Relaxed structures: amorphous Sb40S50Te10

A learned potential made each cell by melting and quenching, and DFT then relaxed it at 0 K.

A cell of the glass, with its volume free (50 S, 40 Sb and 10 Te atoms), relaxed in r2SCAN+rVV10:
100
Lattice="14.2773 0 0 0 14.2773 0 0 0 14.2773" pbc="T T T"
Sb 12.269 0.415 0.097
S 2.59 0.64 0.075
S 1.08 7.257 0.148
Sb 5.628 7.499 0.066
Sb 9.927 6.683 0.207
Te 14.14 3.048 0.396
S 10.571 12.84 0.412
S 7.435 1.697 0.803
S 13.67 10.682 0.897
S 5.533 10.572 0.958
Sb 13.329 8.196 1.374
Sb 2.55 2.642 1.515
Sb 7.56 4.069 1.452
Sb 3.113 10.263 1.529
Te 10.119 9.234 1.657
Sb 4.926 13.418 1.738
S 10.798 1.823 1.864
Te 11.761 5.328 2.026
S 3.693 6.739 2.204
S 7.107 7.434 2.312
Sb 8.782 0.336 2.462
S 2.897 12.421 2.713
S 13.632 13.677 2.716
S 4.737 1.349 2.944
Sb 1.44 5.976 2.853
Sb 6.967 10.36 3.03
Sb 11.918 12.016 3.315
S 6.057 4.165 3.452
S 0.462 8.136 3.47
S 6.513 12.823 3.565
S 1.421 2.032 3.67
Sb 12.348 1.302 3.784
Sb 5.466 6.51 3.915
Sb 9.833 5.727 4.094
S 5.073 9.655 4.523
S 10.756 13.86 4.628
Sb 7.69 1.764 4.843
Sb 3.519 2.279 4.948
S 2.324 5.416 5.15
Te 10.144 3.191 5.401
Sb 4.284 11.939 5.441
S 11.47 6.864 5.497
S 12.902 11.189 5.463
Te 9.026 10.252 5.624
Sb 2.53 8.513 6.094
S 2.047 10.929 6.14
Sb 0.428 13.948 6.344
S 8.18 0.137 6.574
Sb 0.353 5.391 6.619
S 7.865 6.335 6.633
Sb 11.008 11.857 6.907
Te 3.177 0.319 7.009
S 13.791 1.877 7.069
S 0.415 7.767 7.167
S 6.072 3.194 7.302
Sb 9.965 7.503 7.367
Sb 6.577 9.571 7.385
S 5.612 11.797 7.554
Sb 8.293 4.19 7.947
S 1.986 4.389 8.243
S 11.87 9.949 8.331
Sb 6.59 1.005 8.395
Te 3.874 8.498 8.628
S 14.052 13.161 8.585
Sb 0.247 10.754 8.85
S 10.745 5.606 8.884
Sb 1.001 2.284 9.011
S 8.005 9.607 9.498
S 8.605 1.772 9.711
Te 3.106 11.155 9.998
S 7.123 5.128 10.118
S 10.388 12.816 10.267
S 13.545 3.249 10.544
S 6.601 12.89 10.537
S 0.849 6.984 10.632
Sb 12.166 1.106 10.723
Sb 3.109 6.022 10.657
Sb 11.105 10.448 10.678
S 5.138 2.133 10.779
Sb 9.335 6.439 10.806
S 2.94 13.647 10.888
S 13.546 10.83 11.139
Sb 7.53 3.13 11.627
Sb 6.681 10.029 11.552
Sb 8.622 13.344 11.957
Sb 5.016 14.275 11.999
S 3.991 7.952 12.102
S 13.837 14.096 12.072
Sb 1.965 9.465 12.204
S 9.815 4.602 12.275
Sb 1.251 1.697 12.491
S 2.41 4.543 12.573
Te 11.84 7.62 12.63
S 10.87 1.663 12.722
Sb 0.149 5.631 12.674
S 7.545 7.947 12.831
S 8.44 11.084 12.92
S 2.841 11.311 13.606
Te 5.619 4.654 13.799
Sb 11.511 10.668 13.923

A cell of the glass, with its volume free (50 S, 40 Sb and 10 Te atoms), relaxed in r2SCAN+rVV10:
100
Lattice="14.284 0 0 0 14.284 0 0 0 14.284" pbc="T T T"
Sb 4.499 0.011 0.167
S 11.95 10.713 0.186
S 6.807 5.384 0.364
S 4.356 2.515 0.522
S 10.055 2.743 0.526
S 12.563 5.116 0.73
Sb 1.345 7.129 0.741
Sb 12.986 2.736 1.105
Te 8.751 8.857 1.119
Sb 7.55 11.801 1.055
S 6.73 0.096 1.187
Sb 4.107 9.854 1.362
S 10.294 13.922 1.468
S 2.678 11.917 1.563
S 0.995 3.424 1.965
Sb 5.138 5.169 2.217
S 13.686 13.062 2.268
S 2.538 7.237 2.899
Sb 9.83 2.799 2.989
Te 9.523 5.693 3.11
S 6.109 7.258 3.275
S 6.571 11.298 3.275
S 6.49 3.453 3.442
S 14.038 9.649 3.352
S 12.258 2.545 3.47
S 10.604 11.031 3.476
Sb 11.541 13.326 3.539
Sb 0.854 11.804 3.849
Te 13.441 5.996 3.993
Sb 5.82 13.531 4.026
S 8.121 0.077 4.39
Sb 1.008 8.011 4.718
S 2.105 0.634 4.773
S 3.578 9.93 4.757
Sb 2.901 2.988 4.881
Sb 10.782 7.935 4.916
Sb 7.555 4.97 5.062
S 8.479 8.847 5.35
Sb 5.268 8.174 5.462
Sb 9.335 11.15 5.595
S 13.511 12.65 5.63
S 3.762 6.313 5.979
Sb 0.077 1.164 6.082
S 9.105 3.246 6.057
S 4.838 2.687 6.399
S 5.826 12.609 6.368
Sb 12.573 5.031 6.484
Sb 8.053 1.084 6.641
S 1.244 3.408 6.616
Sb 3.593 11.564 6.635
S 10.455 6.345 6.746
S 11.331 10.044 6.787
Te 10.661 0.171 7.222
S 13.704 6.763 7.81
S 6.611 6.718 8.087
S 0.844 0.065 8.195
Sb 13.535 12.426 8.16
Sb 4.357 5.811 8.397
S 0.91 10.628 8.365
Sb 4.418 1.42 8.48
Sb 10.02 9.078 8.672
Te 4.921 10.086 8.677
Te 8.311 11.284 9.033
S 6.308 2.774 9.269
S 13.41 3.433 9.313
Sb 0.764 5.327 9.309
Te 3.189 8.205 9.608
Sb 10.331 13.135 9.805
S 8.56 0.536 10.155
Sb 7.527 6.044 10.3
S 11.817 9.617 10.259
Te 2.808 2.777 10.409
Sb 9.964 2.949 10.367
Sb 11.973 7.001 10.775
Sb 0.687 10.383 10.824
Sb 1.14 0.118 11.1
S 13.617 12.481 11.081
S 5.356 5.562 11.261
S 0.065 6.605 11.314
S 11.496 1.217 11.375
Sb 13.645 2.438 11.589
Sb 5.565 3.058 11.626
Te 7.339 8.571 11.561
S 11.322 4.541 11.848
S 2.687 11.56 11.818
Te 5.655 14.043 11.822
S 8.22 3.329 12.107
S 9.468 12.496 12.586
Sb 8.242 0.549 12.713
Sb 10.261 9.642 12.998
S 11.673 7.604 13.163
S 1.241 0.086 13.656
Sb 1.2 11.887 13.819
Sb 11.575 13.047 13.838
S 2.645 8.908 13.874
Sb 10.285 5.131 14.047
S 2.964 5.592 13.961
S 5.58 11.045 13.983
Sb 2.105 3.27 14.092
Sb 6.43 7.781 14.181

A cell of the glass, with its volume free (50 S, 40 Sb and 10 Te atoms), relaxed in r2SCAN+rVV10:
100
Lattice="14.2584 0 0 0 14.2584 0 0 0 14.2584" pbc="T T T"
S 5.963 12.977 0.239
S 11.125 10.297 0.325
Sb 3.623 13.623 0.38
Sb 13.134 1.185 0.466
S 13.001 12.945 0.626
S 7.552 2.304 0.794
S 13.121 4.331 0.83
Te 3.428 10.14 0.927
S 9.085 13.358 0.991
Sb 1.229 3.868 1.319
Sb 9.999 8.223 1.341
S 0.933 1.434 1.83
Sb 6.587 10.053 1.976
Sb 0.609 12.328 2.095
S 0.008 9.97 2.16
Te 5.031 4.467 2.329
Sb 3.684 7.596 2.365
S 11.619 1.45 2.465
S 12.168 7.556 2.475
S 6.092 7.682 2.534
Sb 6.345 14.139 2.593
S 9.044 5.712 2.801
S 3.86 14.002 2.807
Sb 10.734 13.431 2.863
Te 9.012 9.825 3.404
Sb 7.489 3.856 3.81
Sb 12.438 9.581 4.005
Sb 3.497 2.712 4.05
Sb 11.147 5.551 4.094
S 6.677 12.214 4.149
S 9.217 0.584 4.333
S 13.875 12.62 4.342
S 3.519 8.385 4.751
Sb 1.92 10.271 4.767
Sb 14.165 0.624 5.248
Te 5.781 1.653 5.303
Sb 1.399 5.966 5.3
S 14.216 9.02 5.623
S 9.649 3.778 5.722
Te 6.589 5.826 5.785
S 13.844 4.299 5.861
S 3.226 4.387 5.853
Sb 8.123 13.283 5.913
S 10.174 11.825 5.964
Sb 3.859 13.125 6.026
Te 10.991 7.575 6.066
S 2.179 0.753 6.203
Sb 11.135 1.965 6.487
S 6.687 10.462 6.987
S 2.665 11.11 7.025
S 13.411 13.843 7.394
Sb 8.901 5.568 7.584
S 1.522 6.714 7.611
Sb 5.435 4.022 7.86
S 9.773 0.574 8.048
Sb 11.223 12.828 7.999
Sb 13.628 5.35 8.103
Sb 5.347 7.807 8.086
S 4.901 13.741 8.165
S 11.771 3.242 8.497
Sb 8.564 9.856 8.541
S 7.715 3.73 8.827
Sb 5.181 10.685 8.999
S 7.633 7.609 9.115
Sb 0.752 9.547 9.197
S 4.672 5.84 9.394
Sb 2.962 0.195 9.599
Te 1.068 3.621 9.627
S 10.672 5.862 10.099
Sb 13.42 1.562 10.164
S 13.517 7.902 10.232
S 14.135 11.709 10.195
S 7.285 10.948 10.346
S 4.233 2.146 10.372
Sb 10.065 3.485 10.719
S 2.645 9.366 10.826
S 10.407 9.416 11.117
S 3.525 12.762 11.311
Te 8.611 0.214 11.631
Sb 2.563 7.021 11.626
Te 11.112 13.241 11.653
S 12.139 2.747 11.932
S 0.784 0.593 12.022
Sb 9.583 7.007 11.986
Sb 1.181 12.433 12.162
S 5.969 4.087 12.25
Sb 5.645 1.655 12.367
Sb 12.841 9.091 12.364
Sb 13.828 5.074 12.768
S 4.715 7.27 12.817
Sb 5.09 9.698 12.918
Sb 9.519 11.089 12.868
S 9.676 4.48 13.147
S 1.673 3.777 13.182
S 11.708 7.087 13.271
Te 0.827 7.516 13.869
S 7.325 9.226 13.947
Sb 9.584 1.244 14.09
S 3.94 1.733 14.073
Sb 7.373 4.605 14.171

A cell of the glass, with its volume free (50 S, 40 Sb and 10 Te atoms), relaxed in r2SCAN+rVV10:
100
Lattice="14.2727 0 0 0 14.2727 0 0 0 14.2727" pbc="T T T"
S 4.27 5.126 0.326
S 7.477 11.175 0.284
S 13.465 3.194 0.351
Sb 8.62 8.993 0.433
Sb 9.524 12.609 0.381
S 9.843 3.024 0.728
S 0.449 9.007 0.67
S 2.273 2.433 0.963
Sb 1.356 11.254 1
S 6.692 7.676 1.315
S 1.334 5.781 1.816
Sb 9.804 5.053 2.079
Sb 4.219 8.895 2.074
Sb 12.279 10.129 2.09
S 13.613 12.179 2.062
Sb 3.462 4.847 2.633
S 10.127 11.557 2.63
S 8.512 0.566 2.74
Sb 6.211 13.76 2.733
S 5.158 1.691 3.007
S 12.853 6.642 3.138
Te 12.103 0.874 3.231
Te 7.28 4.507 3.269
S 5.792 10.272 3.341
S 2.242 10.088 3.417
Sb 13.641 4.315 3.499
S 3.397 12.998 3.471
S 9.629 7.986 3.645
S 4.13 7.045 3.711
Sb 7.205 7.306 3.849
S 1.396 1.536 3.951
Sb 10.005 13.613 4.202
Te 10.881 4.03 4.568
Sb 1.034 8.285 4.639
Sb 3.602 0.773 4.831
Te 12.847 9.848 4.9
Sb 11.325 6.933 5.087
Sb 4.434 11.419 5.113
Sb 14.19 14.242 5.102
S 6.319 13.154 5.172
S 0.591 5.185 5.532
Sb 5.363 4.788 6.049
S 2.306 9.178 6.578
S 13.322 1.593 6.746
S 6.608 6.756 6.763
Te 9.809 11.193 6.824
S 9.355 1.157 6.869
S 6.127 2.609 6.918
Sb 1.875 3.61 6.9
Te 2.502 13.377 7.339
S 9.249 4.557 7.651
S 3.558 5.232 7.698
Sb 0.441 11.456 7.702
Sb 7.58 12.832 7.749
S 13.588 7.66 7.842
S 6.412 10.669 7.89
Sb 11.159 0.002 8.175
Sb 8.073 2.574 8.434
Sb 12.875 5.383 8.467
S 10.045 7.647 8.486
Sb 1.69 7.89 8.636
Sb 8.024 6.291 8.894
S 0.724 4.184 9.012
Sb 0.025 1.238 9.098
Sb 9.572 9.979 9.39
S 13.695 13.028 9.405
S 1.317 10.172 9.614
Sb 4.609 11.024 9.583
Te 5.357 0.012 9.735
S 11.969 1.778 9.74
S 4.582 8.485 9.725
S 11.887 10.176 10.149
Te 9.3 13.364 10.291
Sb 5.563 3.361 10.729
S 12.986 5.63 10.897
S 9.433 5.083 11.236
S 6.112 10.926 11.526
S 5.816 5.715 11.589
Sb 11.804 12.31 11.559
Sb 11.024 6.986 11.657
Sb 1.888 13.331 11.676
S 2.046 7.059 11.949
S 0.671 1.158 12.041
S 3.511 2.801 11.966
Sb 4.234 8.226 12.163
Sb 6.32 13.291 12.157
Sb 0.689 9.154 12.375
Te 7.442 2.443 12.548
S 8.226 8.078 12.482
S 2.86 10.309 12.609
S 0.191 12.088 12.996
Sb 7.774 5.516 13.067
Sb 11.462 3.613 13.199
S 11.527 0.405 13.399
S 10.856 10.903 13.46
Te 3.933 13.571 13.828
Sb 1.771 4.476 13.935
S 11.614 6.054 13.88
Sb 13.738 0.679 14.242
Sb 4.544 2.26 14.18

A cell of the glass, with its volume free (50 S, 40 Sb and 10 Te atoms), relaxed in r2SCAN+rVV10:
100
Lattice="14.2723 0 0 0 14.2723 0 0 0 14.2723" pbc="T T T"
Sb 7.234 2.641 0.108
S 9.144 1.112 0.4
Sb 12.221 13.969 0.375
S 5.451 5.32 0.515
Sb 0.903 11.404 0.601
S 3.676 2.386 0.725
Sb 7.773 13.366 0.801
Sb 13.568 7.451 0.959
S 7.6 9.843 0.973
S 13.111 1.864 1.119
Sb 1.562 3.615 1.223
Sb 3.994 7.196 1.152
S 4.462 11.11 1.6
S 8.74 4.952 1.997
Sb 3.647 13.44 1.992
S 9.647 12.543 2.205
Te 1.203 8.672 2.589
Te 6.029 0.567 2.681
S 11.644 8.847 2.666
Te 13.482 12.397 2.672
Sb 6.421 4.859 2.798
Sb 11.76 2.85 2.946
S 13.356 4.921 2.91
S 2.796 4.583 3.167
Sb 8.702 10.503 3.24
S 6.109 7.278 3.315
S 1.752 1.249 3.898
Sb 11.003 6.784 4.158
Sb 13.275 9.797 4.283
S 6.801 11.609 4.41
Sb 0.881 5.672 4.501
Te 8.801 1.22 4.571
S 3.623 9.262 4.552
S 12.641 1.533 4.763
S 3.225 12.516 4.793
Sb 4.498 7.066 5.204
S 9.069 7.783 5.476
Sb 1.187 13.754 5.535
S 7.225 4.961 5.559
Te 10.884 11.396 5.564
Sb 2.806 2.583 5.695
S 12.795 7.504 5.66
S 10.97 4.452 6.026
Sb 6.585 2.644 6.241
Sb 7.995 12.827 6.22
S 0.83 3.968 6.283
Sb 10.809 1.967 6.413
Sb 3.858 10.783 6.451
S 5.79 13.824 6.908
S 5.826 8.019 6.977
S 1.401 10.675 7.1
Sb 8.965 5.324 7.29
Sb 9.928 9.34 7.279
S 2.208 0.843 7.36
S 1.663 7.096 7.796
S 7.784 10.503 7.752
S 12.67 14.162 7.868
S 8.318 2.905 8.045
S 4.821 3.545 8.07
Sb 12.877 11.758 8.157
Sb 13.554 6.331 8.321
Sb 4.819 6.711 8.844
S 12.934 2.987 9.112
S 13.132 8.647 9.086
Sb 1.285 9.173 9.077
Sb 6.163 0.113 9.294
S 8.575 13.893 9.312
S 10.89 11.321 9.635
S 7.042 6.03 9.687
Sb 13.853 0.773 9.916
S 4.668 8.943 9.935
Sb 6.301 3.684 10.03
S 11.081 5.701 10.035
Sb 1.833 3.907 10.161
Sb 8.095 11.608 10.179
S 14.198 11.984 10.304
S 5.611 12.244 10.272
S 0.208 5.802 10.709
Sb 12.711 3.994 11.32
Te 11.552 0.631 11.617
Te 8.605 8.509 11.633
Te 4.071 4.74 11.669
Sb 12.129 12.056 11.711
Sb 11.238 7.471 11.759
Sb 3.147 8.488 11.817
S 0.781 2.706 12.013
S 2.813 10.858 12.286
S 6.276 1.151 12.657
Sb 3.823 1.505 12.719
S 8.312 4.096 12.658
S 9.143 12.304 12.749
Te 13.745 9.492 13.261
S 5.033 8.432 13.461
Sb 4.98 11.286 13.467
S 0.02 13.344 13.458
S 3.546 13.47 13.725
Sb 9.591 10.168 13.826
Te 1.694 6.03 13.926
S 10.898 6.207 13.867
Sb 8.379 6.136 14.051

A cell of the glass, with its volume free (50 S, 40 Sb and 10 Te atoms), relaxed in r2SCAN+rVV10:
100
Lattice="14.2364 0 0 0 14.2364 0 0 0 14.2364" pbc="T T T"
S 1.663 0.369 0.049
S 8.086 2.019 0.084
Sb 11.656 8.77 0.233
S 1.483 4.023 0.281
Sb 4.166 11.98 0.613
S 6.28 13.242 0.64
Sb 6.031 6.488 0.978
Sb 13.711 13.992 1.01
S 4.735 4.407 1.275
S 12.512 6.85 1.453
Sb 13.136 3.692 1.59
S 13.827 10.048 1.885
S 7.944 9.244 2.156
S 10.699 0.172 2.263
S 7.856 5.376 2.345
S 1.788 6.75 2.319
Sb 3.606 1.094 2.772
S 13.968 1.607 2.766
Sb 3.327 9.276 2.751
S 10.901 3.487 2.971
Sb 0.617 12.054 2.968
S 4.715 11.369 3.057
Sb 9.318 7.234 3.215
Sb 11.166 11.461 3.25
Sb 8.468 14.136 3.209
Sb 14.11 7.999 3.366
S 2.565 3.187 3.613
Sb 4.905 4.199 3.673
S 5.736 1.863 3.764
S 4.959 7.821 3.882
Sb 6.762 9.553 4.225
Sb 11.653 1.453 4.304
S 9.135 12.116 4.538
S 13.008 12.605 4.518
Sb 11.405 5.404 4.653
S 11.476 9.428 4.661
S 1.765 9.478 4.682
S 2.705 14.069 4.661
S 9.015 1.533 5.067
S 8.142 7.653 5.317
Te 0.912 5.399 5.561
Sb 2.685 1.815 6.179
S 0.238 1.692 6.398
S 5.119 12.153 6.54
Te 11.232 3.612 6.79
Te 7.257 4.637 6.903
Sb 3.893 5.739 6.933
Sb 10.441 9.891 6.855
Sb 0.566 7.719 7.023
Sb 3.992 9.987 7.058
S 11.193 13.681 7.062
Sb 8.747 14.135 7.05
S 5.886 1.066 7.326
Sb 1.056 12.773 7.253
Te 10.691 7.089 7.405
Sb 13.905 3.704 7.859
S 6.062 6.32 8.188
S 2.677 0.191 8.258
S 2.674 7.445 8.329
S 12.351 10.455 8.299
S 2.023 10.769 8.32
S 3.475 3.859 8.459
Sb 5.003 13.371 8.646
Sb 7.338 9.311 8.728
S 9.048 1.591 8.817
Sb 6.811 2.697 8.94
Te 12.941 6.718 9.065
Sb 11.651 12.639 9.235
S 5.043 9.768 9.307
S 14.052 13.272 9.286
Te 8.149 12.021 9.454
S 12.797 2.373 9.906
Sb 3.681 5.173 10.611
Te 9.424 4.512 10.936
S 1.235 5.282 11.03
S 7.489 8.348 10.97
Sb 9.931 7.927 11.224
Sb 12.24 4.224 11.328
S 6.729 0.452 11.523
Sb 0.23 9.836 11.651
Te 3.469 12.286 11.661
S 3.796 3.005 11.794
S 10.415 10.301 11.845
Sb 1.19 13.835 11.908
Sb 1.36 3.084 12.244
Sb 9.067 0.971 12.251
Sb 8.231 11.337 12.257
S 12.869 8.116 12.39
Sb 3.705 9.106 12.372
Te 13.201 12.153 12.644
S 6.837 5.52 13.04
S 3.664 6.694 13.347
S 9.585 13.089 13.368
Te 12.003 2.343 13.573
Sb 5.81 1.139 13.709
S 9.582 7.463 13.67
S 1.661 9.575 13.669
Sb 9.012 4.785 13.784
Sb 1.288 6.537 14.128
S 5.249 9.857 14.12
